Relaxed surfaces of ScCuSb (P3m1)

Miller indices refer to the conventional cell with roughly a = 4.3 Å, c = 11.1 Å. A slab's termination, or an adsorbate's site, needn't be the most stable one. Unless it was free, the lattice is the bulk crystal's, which may come from another functional.

A (01-13) slab (12 Cu, 12 Sb and 12 Sc atoms), relaxed in r2SCAN with the first 18 atoms held:
36
Lattice="4.2866 0 0 -2.1433 15.6497 0 0 0 24.1139" pbc="T T F"
Cu 0 10.353 10.058
Sb 2.143 4.707 10.493
Sc 0 2.593 10.873
Cu 0 6.068 10.876
Sc 2.143 7.784 10.9
Sc 0 13.012 10.887
Cu 2.143 14.747 10.891
Sb 2.143 0.54 11.191
Sb 2.143 10.72 11.448
Cu 2.143 12.995 12.666
Sb 0 7.349 13.101
Sc 0 0.004 13.495
Cu 2.143 1.739 13.499
Sc 2.143 5.235 13.481
Cu 2.143 8.71 13.484
Sc 0 10.425 13.508
Sb 0 3.182 13.8
Sb 0 13.362 14.056
Sb 0 2.087 7.689
Cu 2.143 6.656 8.234
Sc 0 4.962 8.32
Sc 0 15.597 8.335
Cu 0 12.137 8.389
Sb 2.143 13.55 8.387
Sb 0 8.13 8.532
Sc 2.143 10.325 8.464
Cu 2.143 2.534 9.095
Cu 0 15.64 15.253
Cu 0 5.113 15.407
Sb 2.143 9.984 15.862
Sc 2.143 2.54 16.008
Sc 0 7.803 15.965
Cu 0 11.486 16.068
Sc 2.143 13.194 16.097
Sb 2.143 5.675 16.648
Sb 0 0.427 16.739

A (01-13) slab (24 Cu, 24 Sb and 24 Sc atoms), relaxed in r2SCAN with the first 32 atoms held:
72
Lattice="8.5731 0 0 -2.1433 15.6497 0 0 0 25.3323" pbc="T T F"
Sc 0 2.593 10.873
Sc 4.287 2.593 10.873
Cu 0 6.068 10.876
Cu 4.287 6.068 10.876
Sc 2.143 7.784 10.9
Sc 6.43 7.784 10.9
Sc 0 13.012 10.887
Sc 4.287 13.012 10.887
Cu 2.143 14.747 10.891
Cu 6.43 14.747 10.891
Sb 2.143 0.54 11.191
Sb 6.43 0.54 11.191
Sb 2.143 10.72 11.448
Sb 6.43 10.72 11.448
Cu 2.143 12.995 12.666
Cu 6.43 12.995 12.666
Sb 0 7.349 13.101
Sb 4.287 7.349 13.101
Sc 0 0.004 13.495
Sc 4.287 0.004 13.495
Cu 2.143 1.739 13.499
Cu 6.43 1.739 13.499
Sc 2.143 5.235 13.481
Sc 6.43 5.235 13.481
Cu 2.143 8.71 13.484
Cu 6.43 8.71 13.484
Sc 0 10.425 13.508
Sc 4.287 10.425 13.508
Sb 0 3.182 13.8
Sb 4.287 3.182 13.8
Sb 0 13.362 14.056
Sb 4.287 13.362 14.056
Sb 0.017 2.088 7.687
Sb 4.27 2.087 7.687
Cu 2.145 6.751 8.061
Sc 0.004 15.563 8.341
Sc 0.212 4.929 8.404
Sc 4.084 4.935 8.407
Cu 0 12.047 8.422
Cu 4.287 12.047 8.425
Sb 2.144 13.502 8.41
Sb 6.429 13.505 8.405
Sc 4.283 15.568 8.352
Sc 2.149 10.246 8.492
Sc 6.424 10.263 8.485
Sb -0.031 8.038 8.641
Sb 4.32 8.054 8.607
Cu 2.144 2.517 9.131
Cu 6.43 2.517 9.065
Cu 0.004 10.234 10.099
Cu 4.283 10.233 10.107
Sb 6.429 4.733 10.373
Sb 2.147 4.676 10.602
Cu -0.012 15.635 15.263
Cu 4.297 15.634 15.263
Cu 4.289 4.876 15.627
Sc 0.007 7.697 15.915
Sc 4.286 7.761 15.941
Sb 2.138 9.925 15.859
Sb 6.437 9.93 15.861
Sc 6.37 2.55 16.019
Sc 2.206 2.555 16.014
Sc 6.433 13.024 16.021
Cu 0.003 4.4 16.123
Cu 0.023 11.412 16.08
Cu 4.266 11.396 16.066
Sc 2.14 13.153 16.082
Sb 2.13 5.75 16.541
Sb 6.451 5.757 16.527
Sb 4.286 0.38 16.738
Sb -0.001 0.104 16.822
Cu 0.002 2.509 17.518

A (0001) slab (6 Cu, 6 Sb and 6 Sc atoms), relaxed in r2SCAN with the first 8 atoms held:
18
Lattice="4.2866 0 0 0 7.4245 0 0 0 25.8947" pbc="T T F"
Sc 0 0 11.078
Sc 2.143 3.712 11.078
Sb 2.143 1.237 12.75
Sb 0 4.95 12.75
Cu 0 2.475 13.482
Cu 2.143 6.187 13.482
Sc 0 0 14.76
Sc 2.143 3.712 14.76
Sc 0 0.096 7.95
Sb 0 2.558 9.117
Sb 2.143 6.131 9.13
Cu 2.143 1.234 9.894
Cu 0 4.966 9.936
Cu 0 2.507 16.005
Cu 2.143 6.17 15.964
Sb 2.143 1.167 16.86
Sb 0 5.026 16.894
Sc 2.143 3.602 17.996

A (10-13) slab (24 Cu, 24 Sb and 24 Sc atoms), relaxed in r2SCAN with the first 32 atoms held:
72
Lattice="8.5731 0 0 2.1433 15.6497 0 0 0 25.3323" pbc="T T F"
Sc 4.287 5.142 10.919
Sc 8.573 5.142 10.919
Cu 4.287 8.592 10.891
Cu 8.573 8.592 10.891
Sc 2.143 10.371 10.931
Sc 6.43 10.371 10.931
Sc 4.287 15.601 10.946
Sc 8.573 15.601 10.946
Sb 2.143 7.198 11.24
Sb 6.43 7.198 11.24
Sb 4.287 12.667 11.497
Sb 8.573 12.667 11.497
Cu 4.287 2.546 11.812
Cu 8.573 2.546 11.812
Cu 4.287 10.344 12.666
Cu 8.573 10.344 12.666
Sb 4.287 0.304 13.064
Sb 8.573 0.304 13.064
Sc 2.143 2.5 13.527
Sc 6.43 2.5 13.527
Cu 2.143 5.95 13.499
Cu 6.43 5.95 13.499
Sc 4.287 7.729 13.539
Sc 8.573 7.729 13.539
Sc 2.143 12.959 13.554
Sc 6.43 12.959 13.554
Sb 4.287 4.556 13.848
Sb 8.573 4.556 13.848
Sb 2.143 10.026 14.105
Sb 6.43 10.026 14.105
Cu 4.287 15.554 14.42
Cu 8.573 15.554 14.42
Sb 4.282 5.516 7.753
Sb 8.577 5.507 7.756
Cu 2.144 0.865 8.183
Sc 2.148 7.73 8.371
Sc 6.425 7.725 8.378
Sb 4.286 9.788 8.417
Sb 8.573 9.787 8.415
Cu 2.148 11.22 8.442
Cu 6.424 11.219 8.441
Sc 4.091 2.643 8.535
Sc 8.767 2.635 8.537
Sc 4.288 13.043 8.519
Sc 8.571 12.989 8.512
Sb 6.491 15.244 8.678
Sb 10.654 15.248 8.685
Cu 2.145 5.175 9.196
Cu 6.428 5.176 9.191
Cu 2.148 13.056 10.108
Cu 6.425 13.055 10.11
Sb 6.428 2.909 10.401
Sb 2.145 3.007 10.591
Cu 2.13 7.716 15.274
Cu 6.443 7.718 15.276
Cu 4.288 3.086 15.901
Sb 4.284 13.398 15.956
Sb 8.576 13.399 15.965
Cu 8.573 3.248 16.136
Sc 2.257 5.157 16.063
Sc 6.315 5.161 16.067
Sc 4.283 10.218 16.128
Sc 8.577 10.313 16.085
Cu 2.156 11.952 16.137
Cu 6.418 11.966 16.129
Sc 2.146 15.596 16.069
Sc 6.427 15.565 16.088
Sb 2.148 1.92 16.535
Sb 6.427 1.919 16.534
Sb 4.286 7.372 16.769
Sb 8.573 7.575 16.849
Cu 8.573 5.159 17.503

A (01-12) slab (24 Cu, 24 Sb and 24 Sc atoms), relaxed in r2SCAN with the first 30 atoms held:
72
Lattice="8.5731 0 0 0 13.2668 0 0 0 27.206" pbc="T T F"
Sc 0 0.005 11.542
Sc 4.287 0.005 11.542
Sb 2.143 10.914 11.641
Sb 6.43 10.914 11.641
Cu 2.143 1.706 11.887
Cu 6.43 1.706 11.887
Sb 0 3.061 12.465
Sb 4.287 3.061 12.465
Sc 2.143 5.137 12.557
Sc 6.43 5.137 12.557
Sb 0 7.284 12.6
Sb 4.287 7.284 12.6
Cu 2.143 8.543 13.243
Cu 6.43 8.543 13.243
Cu 2.143 12.905 13.283
Cu 6.43 12.905 13.283
Sc 0 10.22 13.603
Sc 4.287 10.22 13.603
Sc 2.143 2.083 14.619
Sc 6.43 2.083 14.619
Sb 0 12.992 14.718
Sb 4.287 12.992 14.718
Cu 0 3.783 14.964
Cu 4.287 3.783 14.964
Sb 2.143 5.138 15.542
Sb 6.43 5.138 15.542
Sc 0 7.214 15.633
Sc 4.287 7.214 15.633
Sb 2.143 9.361 15.676
Sb 6.43 9.361 15.676
Sc 0 6.275 8.039
Sb 0 9.037 8.264
Sb 4.287 8.847 8.541
Sc 2.203 11.065 8.669
Sc 6.37 11.065 8.669
Cu 4.287 12.841 8.902
Cu 0 12.885 8.963
Sb 2.167 1.002 9.209
Sb 6.406 1.002 9.209
Sb 2.192 5.168 9.358
Sb 6.382 5.168 9.358
Sc 0 2.954 9.559
Sc 4.287 3.05 9.647
Cu 4.287 6.577 10.048
Cu 0 10.759 10.215
Cu 4.287 10.764 10.276
Sc 2.005 8.105 10.411
Sc 6.568 8.105 10.411
Cu 0 5.412 10.805
Cu 0 1.73 16.303
Cu 4.287 1.708 16.441
Cu 0 10.655 16.396
Sc 2.29 12.188 16.602
Sc 6.283 12.188 16.602
Cu 4.287 9.686 17.13
Sc 4.287 4.245 17.499
Sc 0 4.132 17.697
Sb 2.009 1.728 17.896
Sb 6.564 1.728 17.896
Cu 2.177 5.762 18.254
Cu 6.396 5.762 18.254
Sc 1.973 9.084 18.562
Sc 6.6 9.084 18.562
Sb 0 7.02 18.678
Sb 4.287 7.233 18.658
Sb 0 11.261 18.918
Sb 4.287 11.36 19.114
Cu 2.075 12.686 19.15
Cu 6.498 12.686 19.15
Sc 4.287 1.14 19.382
Cu 2.994 3.722 19.515
Cu 5.579 3.722 19.515

A (0001) slab (9 Cu, 9 Sb and 9 Sc atoms), relaxed in r2SCAN with the first 12 atoms held:
27
Lattice="7.4245 0 0 3.7123 6.4298 0 0 0 25.8947" pbc="T T F"
Sc 0 0 11.078
Sc 3.712 2.143 11.078
Sc 7.425 4.287 11.078
Sb 4.95 0 12.75
Sb 1.237 2.143 12.75
Sb 4.95 4.287 12.75
Cu 2.475 0 13.482
Cu 6.187 2.143 13.482
Cu 2.475 4.287 13.482
Sc 0 0 14.76
Sc 3.712 2.143 14.76
Sc 7.425 4.287 14.76
Sc 0 0 8.027
Sb 2.557 0 9.104
Sb 6.146 2.215 9.104
Sb 2.434 4.215 9.104
Cu 5.008 0 9.926
Cu 1.208 2.093 9.926
Cu 4.921 4.337 9.926
Cu 2.551 0 16.004
Cu 6.149 2.209 16.004
Cu 2.437 4.22 16.004
Sb 5.065 0 16.876
Sb 1.18 2.043 16.876
Sb 4.892 4.386 16.876
Sc 3.712 2.143 18.049
Sc 7.425 4.287 18.049
